Relaxed structures: P63cm GdInO3(11-20) on F-43m GaAs(110)

1 cell of GdInO3(11-20) on 6 of GaAs(110), with [1-100] along [001]; the film is strained by +3.2% and −2.5% in the plane and −0.1% along its normal. The learned potential PET-MAD placed the film on the substrate, for up to three pairs of terminations. DFT then relaxed up to 6 Å on each side of the interface, with the rest of the substrate held and the rest of the film rigid, and the same atoms of each slab alone.

The interface (72 As, 72 Ga, 36 Gd, 36 In and 108 O atoms), relaxed in r2SCAN+rVV10:
324
Lattice="0 11.2994 0 -11.9848 0 0 0 0 56" pbc="T T F"
As -7.998 1.229 6.966
As -4.003 1.229 6.966
As -0.008 1.229 6.966
As -7.998 6.878 6.966
As -4.003 6.878 6.966
As -0.008 6.878 6.966
Ga -9.995 2.421 7.635
Ga -6 2.421 7.635
Ga -2.005 2.421 7.635
Ga -9.995 8.071 7.635
Ga -6 8.071 7.635
Ga -2.005 8.071 7.635
Ga -7.991 0.015 9.119
Ga -3.996 0.015 9.119
Ga -0.001 0.015 9.119
Ga -7.991 5.665 9.119
Ga -3.996 5.665 9.119
Ga -0.001 5.665 9.119
As -9.99 4.246 9.219
As -5.995 4.246 9.219
As -2 4.246 9.219
As -9.99 9.896 9.219
As -5.995 9.896 9.219
As -2 9.896 9.219
As -7.991 1.387 11.185
As -3.996 1.387 11.185
As -0.001 1.387 11.185
Ga -9.987 2.811 11.217
Ga -5.992 2.811 11.217
Ga -1.998 2.811 11.217
As -7.991 7.037 11.185
As -3.996 7.037 11.185
As -0.001 7.037 11.185
Ga -9.987 8.46 11.217
Ga -5.992 8.46 11.217
Ga -1.998 8.46 11.217
Ga -7.99 0 13.198
Ga -3.995 0 13.198
Ga 0 0 13.198
As -9.987 4.237 13.198
As -5.992 4.237 13.198
As -1.997 4.237 13.198
Ga -7.99 5.65 13.198
Ga -3.995 5.65 13.198
Ga 0 5.65 13.198
As -9.987 9.887 13.198
As -5.992 9.887 13.198
As -1.997 9.887 13.198
As -7.99 1.412 15.196
As -3.995 1.412 15.196
As 0 1.412 15.196
Ga -9.987 2.825 15.196
Ga -5.992 2.825 15.196
Ga -1.997 2.825 15.196
As -7.99 7.062 15.196
As -3.995 7.062 15.196
As 0 7.062 15.196
Ga -9.987 8.475 15.196
Ga -5.992 8.475 15.196
Ga -1.997 8.475 15.196
Ga -7.99 0 17.193
Ga -3.995 0 17.193
Ga 0 0 17.193
As -9.987 4.237 17.193
As -5.992 4.237 17.193
As -1.997 4.237 17.193
Ga -7.99 5.65 17.193
Ga -3.995 5.65 17.193
Ga 0 5.65 17.193
As -9.987 9.887 17.193
As -5.992 9.887 17.193
As -1.997 9.887 17.193
As -7.99 1.412 19.191
As -3.995 1.412 19.191
As 0 1.412 19.191
Ga -9.987 2.825 19.191
Ga -5.992 2.825 19.191
Ga -1.997 2.825 19.191
As -7.99 7.062 19.191
As -3.995 7.062 19.191
As 0 7.062 19.191
Ga -9.987 8.475 19.191
Ga -5.992 8.475 19.191
Ga -1.997 8.475 19.191
Ga -7.99 0 21.188
Ga -3.995 0 21.188
Ga 0 0 21.188
As -9.987 4.237 21.188
As -5.992 4.237 21.188
As -1.997 4.237 21.188
Ga -7.99 5.65 21.188
Ga -3.995 5.65 21.188
Ga 0 5.65 21.188
As -9.987 9.887 21.188
As -5.992 9.887 21.188
As -1.997 9.887 21.188
As -7.99 1.412 23.186
As -3.995 1.412 23.186
As 0 1.412 23.186
Ga -9.987 2.825 23.186
Ga -5.992 2.825 23.186
Ga -1.997 2.825 23.186
As -7.99 7.062 23.186
As -3.995 7.062 23.186
As 0 7.062 23.186
Ga -9.987 8.475 23.186
Ga -5.992 8.475 23.186
Ga -1.997 8.475 23.186
As -5.993 4.304 25.13
Ga -11.977 11.243 25.148
Ga -8.006 11.247 25.142
As -10.012 4.28 25.175
As -1.979 4.283 25.163
Ga -8.014 5.694 25.227
Ga -3.978 5.697 25.231
Ga 0.001 5.708 25.194
As -9.983 9.825 25.221
As -5.99 9.839 25.183
As -1.998 9.834 25.214
Ga -3.982 11.256 25.159
As -8.047 1.468 27.029
Ga -5.988 2.751 26.972
As -11.975 1.383 27.112
As -3.947 1.436 27.087
Ga -1.963 2.806 27.089
Ga -10.023 2.85 27.146
As -11.982 7.129 27.234
Ga -5.988 8.452 27.224
As -7.99 7.03 27.319
As -3.993 7.012 27.338
Ga -9.942 8.536 27.345
Ga -2.047 8.52 27.316
Ga -11.968 5.272 28.765
Ga -0.008 10.94 28.798
As -6.021 10.217 28.867
Ga -3.866 0.113 29.133
Ga -8.162 0.177 29.055
As -5.99 3.965 29.076
Ga -3.836 5.258 29.116
Ga -8.139 5.356 29.143
As -10.074 3.939 29.347
As -1.87 3.898 29.263
As -9.972 9.841 29.447
As -2.014 9.8 29.416
O -8.028 1.322 30.547
O -3.983 1.183 30.692
In -5.985 1.867 30.94
O -3.901 5.65 31
O -8.044 5.886 30.99
In -6.005 9.431 31.287
In -5.989 5.548 31.368
O -4.072 9.525 31.739
O -7.928 9.258 31.77
O -6.306 0.245 32.311
O -6.397 3.638 32.256
Gd -8.847 3.717 32.324
Gd -2.584 3.903 32.306
O -5.671 7.346 32.329
Gd -9.195 7.575 32.319
Gd -2.747 11.193 32.328
O -11.459 7.523 32.431
Gd -3.282 7.577 32.384
Gd -8.704 11.259 32.378
O -0.395 11.298 32.404
O -0.324 3.793 32.527
O -9.86 1.892 33.07
In -0.011 1.854 33.229
O -2.027 5.844 33.217
O -2.206 1.936 33.315
O -9.788 5.412 33.312
In -11.894 5.692 33.292
O -2 9.177 33.285
In -11.938 9.413 33.256
O -9.907 9.628 33.453
O -3.92 3.995 34.174
O -8.074 7.483 34.243
O -3.86 11.162 34.325
In -5.92 0.009 34.354
O -8.043 3.582 34.44
In -5.964 3.728 34.371
In -6.001 7.521 34.41
O -8.004 0.155 34.513
O -3.935 7.522 34.569
O -11.629 1.879 35.395
Gd -9.225 1.86 35.426
O -5.567 1.898 35.388
Gd -3.176 1.885 35.386
Gd -8.787 5.627 35.426
O -6.299 5.608 35.381
Gd -2.755 5.662 35.428
O -0.246 5.65 35.439
Gd -8.786 9.403 35.423
O -6.278 9.417 35.373
Gd -2.736 9.422 35.44
O -0.269 9.42 35.475
O -9.904 7.506 36.288
O -2.034 0.163 36.364
O -2.038 3.629 36.363
In -11.951 0 36.463
In -11.95 3.767 36.46
O -9.894 3.901 36.544
In -11.953 7.535 36.461
O -9.901 11.112 36.543
O -2.038 7.545 36.62
O -8.03 1.896 37.35
O -3.909 5.461 37.427
O -3.901 9.549 37.428
In -5.961 1.886 37.512
In -5.959 5.649 37.508
In -5.958 9.417 37.511
O -8.025 5.813 37.607
O -8.031 9.28 37.607
O -3.906 1.856 37.699
O -6.288 0 38.532
O -6.288 3.769 38.535
O -5.588 7.523 38.534
O -0.296 0 38.599
Gd -8.767 3.76 38.563
Gd -2.774 3.761 38.568
O -0.296 3.77 38.596
O -11.579 7.523 38.597
Gd -9.185 7.521 38.565
Gd -3.194 7.522 38.567
Gd -8.768 11.293 38.561
Gd -2.774 11.293 38.57
O -9.899 1.857 39.431
O -2.034 5.813 39.524
O -2.038 9.279 39.523
In -11.953 1.885 39.621
In -11.951 5.649 39.623
In -11.95 9.416 39.62
O -9.901 5.462 39.704
O -9.894 9.551 39.704
O -2.038 1.896 39.781
O -8.03 7.545 40.51
O -3.901 3.899 40.588
O -3.909 11.111 40.587
In -5.959 -0.001 40.668
In -5.958 3.767 40.671
In -5.961 7.536 40.672
O -8.025 0.163 40.767
O -8.031 3.63 40.768
O -3.906 7.505 40.859
Gd -9.185 1.871 41.725
O -5.588 1.874 41.694
Gd -3.194 1.873 41.727
Gd -8.768 5.643 41.721
O -6.288 5.65 41.692
Gd -2.774 5.644 41.73
Gd -8.767 9.409 41.723
O -6.288 9.419 41.696
Gd -2.774 9.411 41.728
O -11.579 1.874 41.758
O -0.296 5.65 41.759
O -0.296 9.419 41.756
O -9.899 7.507 42.592
O -2.034 0.163 42.684
O -2.038 3.629 42.683
In -11.951 0 42.784
In -11.95 3.767 42.781
In -11.953 7.535 42.781
O -9.894 3.901 42.864
O -2.038 7.545 42.941
O -9.901 11.112 42.864
O -8.03 1.896 43.67
O -3.909 5.461 43.747
O -3.901 9.549 43.748
In -5.961 1.886 43.832
In -5.959 5.649 43.828
In -5.958 9.417 43.831
O -8.025 5.813 43.927
O -8.031 9.28 43.928
O -3.906 1.856 44.02
Gd -8.706 0.011 44.846
Gd -8.706 3.759 44.847
O -6.257 3.769 44.849
Gd -9.147 7.537 44.848
O -6.255 11.297 44.846
Gd -2.833 3.769 44.861
O -0.338 3.766 44.882
O -11.538 7.532 44.885
O -5.611 7.53 44.857
Gd -3.251 7.524 44.856
Gd -2.833 11.275 44.863
O -0.338 11.289 44.884
O -9.928 1.883 45.68
In -0.006 1.878 45.798
In -11.924 5.641 45.804
O -2.02 5.827 45.773
O -2.02 9.221 45.779
In -11.923 9.417 45.809
O -9.874 5.449 45.948
O -2.079 1.874 46.03
O -9.874 9.617 45.952
O -8.128 7.531 46.793
O -3.85 4.007 46.904
O -3.851 11.045 46.905
O -8.048 0.23 47.037
O -8.048 3.533 47.038
In -5.939 3.763 47.056
In -6.014 7.53 47.062
In -5.94 11.297 47.054
O -3.901 7.526 47.167
O -11.66 1.877 47.883
Gd -9.307 1.88 47.858
O -5.395 1.879 47.856
Gd -3.134 1.876 47.934
Gd -8.784 5.604 47.889
O -6.464 5.636 47.887
O -0.27 5.648 47.884
Gd -2.662 5.688 47.897
O -6.463 9.425 47.886
Gd -2.662 9.365 47.899
O -0.27 9.406 47.889
Gd -8.784 9.459 47.891
In -11.976 3.766 48.866
In -11.876 7.526 48.877
O -9.881 7.529 48.865
In -11.975 11.289 48.868
O -1.999 0.095 48.958
O -2 3.66 48.958
O -9.975 3.885 48.992
O -9.974 11.175 48.995
O -1.9 7.525 49.117

The strained slab of P63cm GdInO3(11-20) alone (36 Gd, 36 In and 108 O atoms), relaxed in r2SCAN+rVV10:
180
Lattice="0 11.2994 0 -11.9848 0 0 0 0 32" pbc="T T F"
O -7.893 1.884 6.947
O -3.995 5.532 7.077
O -7.994 5.751 7.12
O -7.993 9.317 7.121
O -3.995 9.541 7.078
In -5.889 1.885 7.207
O -3.898 1.887 7.214
In -5.99 5.647 7.216
In -5.989 9.424 7.217
Gd -9.137 7.534 8.134
Gd -8.671 0.043 8.175
O -6.245 0.008 8.209
Gd -8.673 3.724 8.175
O -6.247 3.763 8.207
Gd -2.797 3.808 8.173
O -0.455 3.778 8.221
O -11.418 7.535 8.248
O -5.695 7.535 8.214
Gd -3.316 7.537 8.214
Gd -2.797 11.266 8.174
O -0.456 11.294 8.22
O -9.9 1.883 8.941
In -0.019 1.886 9.058
In -11.938 5.653 9.062
O -2.053 5.879 9.066
O -2.054 9.195 9.065
In -11.938 9.418 9.063
O -9.856 5.413 9.2
O -9.855 9.653 9.198
O -2.127 1.888 9.307
O -3.889 3.963 10.145
O -8.074 7.528 10.068
O -3.888 11.117 10.148
O -8.012 0.176 10.318
O -8.015 3.588 10.316
In -5.937 3.775 10.297
In -6.003 7.534 10.309
In -5.936 11.297 10.3
O -3.942 7.538 10.415
O -5.572 1.888 11.247
O -6.321 5.646 11.248
O -6.317 9.421 11.25
O -11.623 1.885 11.271
Gd -9.245 1.88 11.266
Gd -3.166 1.892 11.267
Gd -8.835 5.639 11.258
Gd -2.718 5.662 11.27
O -0.244 5.653 11.28
Gd -8.83 9.42 11.258
Gd -2.718 9.42 11.27
O -0.252 9.423 11.278
O -9.906 7.532 12.139
O -2.035 0.168 12.217
O -2.039 3.634 12.216
In -11.953 0.004 12.317
In -11.952 3.771 12.314
In -11.954 7.54 12.314
O -9.896 3.905 12.397
O -9.902 11.117 12.397
O -2.039 7.55 12.474
O -8.031 1.9 13.203
O -3.91 5.465 13.28
O -3.902 9.553 13.281
In -5.962 1.891 13.365
In -5.96 5.654 13.361
In -5.959 9.421 13.364
O -8.027 5.817 13.46
O -8.033 9.284 13.461
O -3.907 1.86 13.553
O -6.289 0.004 14.386
Gd -8.768 3.764 14.416
O -6.289 3.774 14.389
Gd -2.776 3.765 14.422
O -0.298 3.774 14.45
Gd -9.186 7.525 14.418
O -5.589 7.528 14.387
Gd -3.195 7.527 14.42
Gd -8.769 11.297 14.415
Gd -2.776 11.298 14.423
O -0.297 0.005 14.452
O -11.58 7.528 14.451
O -9.9 1.861 15.285
O -2.035 5.817 15.377
O -2.039 9.284 15.377
In -11.954 1.89 15.474
In -11.953 5.654 15.477
In -11.952 9.421 15.474
O -2.039 1.9 15.634
O -9.902 5.467 15.557
O -9.896 9.555 15.557
O -3.902 3.903 16.441
O -8.031 7.55 16.363
O -3.91 11.115 16.441
In -5.96 0.004 16.521
In -5.959 3.771 16.525
In -5.962 7.54 16.525
O -8.027 0.168 16.621
O -8.033 3.634 16.621
O -3.907 7.51 16.713
O -5.589 1.878 17.548
O -6.289 5.654 17.546
O -6.289 9.424 17.549
O -11.58 1.878 17.611
Gd -9.186 1.876 17.578
Gd -3.195 1.877 17.581
Gd -8.769 5.647 17.575
Gd -2.776 5.648 17.584
O -0.297 5.654 17.612
Gd -8.768 9.414 17.576
Gd -2.776 9.415 17.582
O -0.298 9.424 17.61
O -9.9 7.511 18.445
O -2.035 0.168 18.538
O -2.039 3.634 18.537
In -11.953 0.004 18.637
In -11.952 3.771 18.634
In -11.954 7.54 18.635
O -9.896 3.905 18.718
O -9.902 11.117 18.717
O -2.039 7.55 18.794
O -8.031 1.9 19.524
O -3.91 5.465 19.601
O -3.902 9.553 19.602
In -5.962 1.891 19.686
In -5.96 5.654 19.682
In -5.959 9.421 19.685
O -8.027 5.817 19.781
O -8.033 9.284 19.781
O -3.907 1.86 19.873
Gd -8.707 0.015 20.7
O -6.257 0.002 20.7
Gd -8.707 3.764 20.7
O -6.258 3.774 20.702
Gd -2.834 3.773 20.715
O -0.339 3.77 20.735
O -11.54 7.536 20.739
Gd -9.148 7.541 20.702
O -5.612 7.535 20.71
Gd -3.252 7.529 20.71
Gd -2.835 11.28 20.716
O -0.339 11.293 20.737
O -9.929 1.887 21.533
O -2.021 5.831 21.627
O -2.021 9.226 21.633
In -0.007 1.883 21.652
In -11.925 5.646 21.658
In -11.925 9.421 21.663
O -9.876 5.453 21.801
O -9.875 9.621 21.805
O -2.081 1.878 21.883
O -8.129 7.535 22.647
O -3.852 4.012 22.758
O -3.852 11.049 22.759
In -5.941 0.002 22.908
O -8.049 0.234 22.89
O -8.05 3.538 22.892
In -5.941 3.767 22.91
In -6.016 7.534 22.916
O -3.902 7.53 23.02
O -11.661 1.881 23.737
Gd -9.308 1.885 23.712
O -5.396 1.884 23.709
Gd -8.786 5.608 23.742
O -6.465 5.641 23.741
O -0.272 5.653 23.738
O -6.464 9.429 23.739
O -0.272 9.41 23.742
Gd -8.785 9.463 23.745
Gd -3.135 1.881 23.788
Gd -2.663 5.692 23.751
Gd -2.663 9.37 23.753
In -11.977 3.771 24.72
In -11.877 7.531 24.73
O -9.882 7.534 24.719
In -11.976 11.293 24.721
O -2 0.1 24.812
O -2.001 3.664 24.811
O -9.976 3.89 24.846
O -9.975 11.179 24.848
O -1.901 7.529 24.971
